Relaxed structures: Pm-3m FeCo(110) on Fd-3m ScNi2(110)

3 cells of FeCo(110) on 1 of ScNi2(110), with [1-11] along [1-10]; the film is strained by −1.3% and −1.3% in the plane and +1.4% along its normal. The learned potential PET-MAD placed the film on the substrate, for up to three pairs of terminations. DFT then relaxed up to 6 Å on each side of the interface, with the rest of the substrate held and the rest of the film rigid, and the same atoms of each slab alone.

The interface (18 Co, 18 Fe, 20 Ni and 10 Sc atoms), relaxed in r2SCAN+rVV10:
66
Lattice="4.835 0 0 0 6.8377 0 0 0 35.84" pbc="T T F"
Sc 2.42 3.288 6.76
Sc 0.004 5.26 6.761
Ni 1.206 0.855 6.961
Ni 3.624 0.852 6.964
Ni 4.834 2.69 7.762
Ni 2.416 5.856 7.763
Ni 1.208 4.272 9.07
Ni 3.626 4.276 9.069
Sc 0.005 0.018 9.162
Sc 2.423 1.692 9.161
Ni 0.001 2.577 10.273
Ni 2.418 5.971 10.271
Ni 1.209 0.855 11.482
Ni 3.626 0.855 11.482
Sc 2.418 3.419 11.482
Sc 0 5.128 11.482
Ni 4.827 2.583 12.649
Ni 2.427 5.965 12.649
Sc 0.018 0.012 13.919
Sc 2.407 1.7 13.923
Ni 1.212 4.274 13.924
Ni 3.629 4.274 13.913
Ni 4.817 2.471 15
Ni 2.443 6.077 15
Sc 2.538 3.261 16.434
Sc 4.728 5.29 16.433
Ni 1.214 0.856 16.466
Ni 3.632 0.857 16.751
Ni 0.22 2.901 17.207
Ni 2.211 5.65 17.208
Co 1.978 1.974 18.896
Fe 1.216 4.275 18.911
Co 3.634 4.276 18.921
Co 0.452 6.574 18.901
Fe 4.37 1.931 19.036
Fe 2.897 6.618 19.037
Fe 1.216 0.856 20.941
Fe 2.811 3.14 20.914
Fe 4.453 5.41 20.917
Co 3.634 0.856 21.014
Co 0.402 3.135 20.953
Co 2.027 5.415 20.954
Co 2.022 1.998 22.961
Fe 4.442 2.003 22.976
Fe 1.215 4.275 22.959
Co 3.632 4.275 22.951
Fe 2.823 6.548 22.976
Co 0.408 6.553 22.961
Fe 1.212 0.859 24.969
Co 3.63 0.859 24.969
Co 0.406 3.138 24.969
Fe 2.824 3.138 24.969
Co 2.018 5.417 24.969
Fe 4.435 5.417 24.969
Co 2.018 1.999 26.997
Fe 4.435 1.999 26.997
Fe 1.212 4.278 26.997
Co 3.63 4.278 26.997
Co 0.406 6.557 26.997
Fe 2.824 6.557 26.997
Fe 1.212 0.859 29.025
Co 3.63 0.859 29.025
Co 0.406 3.138 29.025
Fe 2.824 3.138 29.025
Co 2.018 5.417 29.025
Fe 4.435 5.417 29.025

The strained slab of Pm-3m FeCo(110) alone (18 Co and 18 Fe atoms), relaxed in r2SCAN+rVV10:
36
Lattice="4.835 0 0 0 6.8377 0 0 0 24" pbc="T T F"
Fe 4.457 1.997 6.973
Fe 1.234 4.276 6.973
Fe 2.846 6.555 6.973
Co 2.04 1.997 7.067
Co 3.652 4.276 7.067
Co 0.428 6.555 7.067
Fe 1.234 0.857 8.98
Co 3.652 0.857 8.998
Co 0.428 3.136 8.998
Fe 2.846 3.136 8.98
Co 2.04 5.415 8.998
Fe 4.458 5.415 8.98
Co 2.04 1.996 11.013
Fe 4.458 1.996 11.004
Fe 1.234 4.276 11.004
Co 3.652 4.276 11.013
Co 0.429 6.555 11.013
Fe 2.846 6.555 11.004
Fe 1.234 0.857 13.014
Co 3.652 0.857 13.014
Co 0.429 3.136 13.014
Fe 2.846 3.136 13.014
Co 2.04 5.415 13.014
Fe 4.458 5.415 13.014
Co 2.04 1.996 15.042
Fe 4.458 1.996 15.042
Fe 1.234 4.276 15.042
Co 3.652 4.276 15.042
Co 0.429 6.555 15.042
Fe 2.846 6.555 15.042
Fe 1.234 0.857 17.07
Co 3.652 0.857 17.07
Co 0.429 3.136 17.07
Fe 2.846 3.136 17.07
Co 2.04 5.415 17.07
Fe 4.458 5.415 17.07

The interface (18 Co, 18 Fe, 20 Ni and 10 Sc atoms), relaxed in r2SCAN+rVV10:
66
Lattice="4.835 0 0 0 6.8377 0 0 0 38.4" pbc="T T F"
Ni 2.424 6.136 7.634
Sc 0.004 6.692 8.542
Sc 2.423 1.778 8.581
Ni 1.206 4.273 8.792
Ni 3.632 4.278 8.792
Ni 0.001 2.453 9.682
Ni 2.417 5.993 9.887
Ni 1.207 0.861 11.005
Ni 3.628 0.859 11.005
Sc 2.42 3.408 11.03
Sc 0.003 5.122 11.055
Ni 0.001 2.569 12.187
Ni 2.418 6.006 12.253
Sc 0 0 13.414
Sc 2.418 1.709 13.414
Ni 1.209 4.274 13.414
Ni 3.626 4.274 13.414
Ni 4.831 2.552 14.643
Ni 2.412 6.036 14.562
Sc 2.41 3.421 15.793
Ni 1.22 0.872 15.87
Ni 3.626 0.866 15.884
Sc 4.815 5.115 15.865
Ni 2.39 5.843 16.848
Ni 0.008 2.64 17.094
Sc 0.088 0.009 18.268
Sc 2.423 1.993 18.32
Ni 3.634 4.301 18.38
Ni 1.198 4.351 18.466
Ni 2.569 6.385 18.985
Fe 0.168 2.989 20.288
Co 4.24 5.309 20.591
Co 1.062 0.784 20.66
Fe 3.504 0.814 20.681
Co 2.63 3.06 20.665
Fe 1.776 5.253 20.71
Fe 1.835 1.913 22.612
Co 4.272 1.924 22.626
Co 1.004 4.157 22.631
Fe 3.457 4.179 22.605
Fe 0.22 6.457 22.607
Co 2.643 6.455 22.645
Co 1.032 0.761 24.633
Fe 3.452 0.767 24.628
Fe 0.221 3.039 24.639
Co 2.64 3.043 24.634
Fe 1.829 5.316 24.627
Co 4.248 5.32 24.635
Fe 1.837 1.9 26.639
Co 4.254 1.9 26.639
Co 1.031 4.179 26.639
Fe 3.448 4.179 26.639
Fe 0.225 6.459 26.639
Co 2.642 6.459 26.639
Co 1.031 0.761 28.667
Fe 3.448 0.761 28.667
Fe 0.225 3.04 28.667
Co 2.642 3.04 28.667
Fe 1.837 5.319 28.667
Co 4.254 5.319 28.667
Fe 1.837 1.9 30.695
Co 4.254 1.9 30.695
Co 1.031 4.179 30.695
Fe 3.448 4.179 30.695
Fe 0.225 6.459 30.695
Co 2.642 6.459 30.695

The interface (18 Co, 18 Fe, 20 Ni and 10 Sc atoms), relaxed in r2SCAN+rVV10:
66
Lattice="4.835 0 0 0 6.8377 0 0 0 35.84" pbc="T T F"
Ni 0.003 2.414 6.522
Ni 2.421 6.137 6.524
Sc 2.42 1.799 7.432
Sc 0.002 6.745 7.428
Ni 1.208 4.273 7.644
Ni 3.626 4.275 7.643
Ni 0 2.55 8.8
Ni 2.417 5.996 8.801
Ni 1.21 0.857 9.97
Ni 3.627 0.853 9.97
Sc 2.418 3.414 9.956
Sc 0.001 5.133 9.956
Ni 0 2.559 11.184
Ni 2.418 5.989 11.185
Sc 0.003 0.004 12.361
Sc 2.416 1.708 12.364
Ni 1.21 4.273 12.371
Ni 3.628 4.274 12.374
Ni 0 2.55 13.586
Ni 2.422 5.996 13.585
Sc 2.425 3.449 14.731
Sc 0.002 5.098 14.724
Ni 1.21 0.853 14.777
Ni 3.628 0.854 14.77
Ni 4.831 2.586 16.009
Ni 2.428 5.958 16.008
Sc 2.4 1.794 17.071
Sc 0.018 6.745 17.069
Ni 1.215 4.272 17.203
Ni 3.633 4.273 17.204
Fe 0.325 3.046 19.044
Fe 2.113 5.506 19.038
Co 1.219 0.856 19.306
Fe 3.637 0.858 19.269
Co 2.787 3.163 19.259
Co 4.485 5.386 19.26
Fe 2.019 2.012 21.222
Co 4.446 2.009 21.237
Co 1.219 4.275 21.177
Fe 3.636 4.275 21.198
Fe 0.419 6.537 21.222
Co 2.828 6.541 21.236
Co 1.219 0.856 23.235
Fe 3.636 0.856 23.218
Fe 0.417 3.141 23.213
Co 2.833 3.138 23.232
Fe 2.021 5.409 23.213
Co 4.44 5.412 23.231
Fe 2.025 1.996 25.233
Co 4.442 1.996 25.233
Co 1.219 4.275 25.233
Fe 3.636 4.275 25.233
Fe 0.413 6.554 25.233
Co 2.83 6.554 25.233
Co 1.219 0.856 27.261
Fe 3.636 0.856 27.261
Fe 0.413 3.135 27.261
Co 2.83 3.135 27.261
Fe 2.025 5.415 27.261
Co 4.442 5.415 27.261
Fe 2.025 1.996 29.289
Co 4.442 1.996 29.289
Co 1.219 4.275 29.289
Fe 3.636 4.275 29.289
Fe 0.413 6.554 29.289
Co 2.83 6.554 29.289
